Computed properties of TlInTi2O7 (C2)

TlInTi2O7 was derived from In2Ti2O7 (C2/m; itself a constructed crystal) by replacing 50% of the In by Tl in an ordered pattern.

We optimised the atoms and lattice with plane-wave r2SCAN in our DFT code, keeping the symmetry. We then ran the hybrid HSE06 (VASP) on the result. For comparison we relaxed it with PBEsol (our DFT code).

Computing times, on virtual CPUs of a shared AMD EPYC server
Method | k-points | One run
r2SCAN (our DFT code) | 5×5×5 | 65 s on 1 CPU
PBEsol (our DFT code) | 5×5×5 | 38 s on 1 CPU
r2SCAN+D3(BJ)-ATM (our DFT code) | 5×5×5 | 39 s on 1 CPU
DD-RSH-CAM (VASP) | 3×3×3 | not given
HSE06 (VASP) | 3×3×3 | not given
PBEsol+DMFT (w2dynamics) | 6×6×6 | not given
One run is the wall time to compute the 11-atom cell from scratch, at fixed geometry with those k-points, plus any analysis of its bands, orbitals and charges, which differs between methods. One run of DD-RSH-CAM (VASP) leaves out the run for its permittivity. DMFT's k-points and times are for primitive cells, which can have fewer atoms, and one run covers its bands and all the iterations of its loop.

Spin-orbit coupling is left out of the properties listed below, though the crystal holds Tl.

The crystal is monoclinic (C2). Its primitive cell in JSON:
{"lattice_angstrom": [[3.298, -4.5774, -0.0011], [3.298, 4.5774, -0.0011], [-0.9938, 0.0, 5.1437]], "species": ["O", "O", "O", "O", "O", "O", "O", "Ti", "Ti", "Tl", "In"], "fractional": [[0.9849, 0.0151, 0.5], [0.4288, 0.4286, 0.7234], [0.5714, 0.5712, 0.2766], [0.0774, 0.41, 0.2035], [0.9489, 0.6101, 0.7834], [0.59, 0.9226, 0.7965], [0.3899, 0.0511, 0.2166], [0.2477, 0.2469, 0.4023], [0.7531, 0.7523, 0.5977], [0.6939, 0.3061, 0.0], [0.314, 0.686, 0.0]]}

At 0 K, r2SCAN finds no imaginary vibration at the zone centre.

Property | Method and value
Band gap (eV) | r2SCAN gives 2.60, HSE06 gives 3.62, PBEsol gives 2.16
Formation energy (eV/atom) | r2SCAN gives −2.374, PBEsol gives −2.201
Volume per atom (Å³) | r2SCAN gives 14.12, PBEsol gives 14.08
Mean static permittivity | r2SCAN gives 15.5, PBEsol gives 16.0

In r2SCAN the gap is direct; the valence edge is mainly O p. The hybrid DD-RSH-CAM in the program VASP disagrees on the band gap, giving 4.73 eV. Dynamical mean-field theory (PBEsol+DMFT in w2dynamics; U = 4.6 eV and J = 0.57 eV on Ti d; a static U of 8 eV on O p) describes the paramagnet at 600 K. Such results depend on U and J, and a gap is typically 0.6 eV off. The paramagnet is an insulator, whose states are 3% Ti d just below the gap and 42% just above. It has a gap of about 3.7 eV and no large unscreened d moment.